Relaxed structures: P3121 Te(10-10) on P42/mnm TiO2(100)

1 cell of Te(10-10) on 2 of TiO2(100), with [1-210] along [010]; the film is strained by +2.7% and −0.6% in the plane and −0.4% along its normal. The learned potential PET-MAD placed the film on the substrate, for up to three pairs of terminations. DFT then relaxed up to 6 Å on each side of the interface, with the rest of the substrate held and the rest of the film rigid, and the same atoms of each slab alone.

The strained slab of P3121 Te(10-10) alone (Te18), relaxed in r2SCAN+rVV10:
18
Lattice="0 4.5875 0 -5.9148 0 0 0 0 34.56" pbc="T T F"
Te -3.198 2.18 6.659
Te -5.191 0.482 7.599
Te -1.236 2.253 8.659
Te -3.22 4.551 10.498
Te -5.188 2.776 11.509
Te -1.234 4.552 12.535
Te -3.209 2.261 14.334
Te -5.188 0.482 15.361
Te -1.234 2.258 16.387
Te -3.209 4.555 18.186
Te -5.188 2.776 19.213
Te -1.234 4.552 20.24
Te -3.209 2.261 22.038
Te -5.188 0.482 23.066
Te -1.234 2.268 24.067
Te -3.225 4.558 25.909
Te -5.174 2.796 27.028
Te -1.265 4.476 27.929
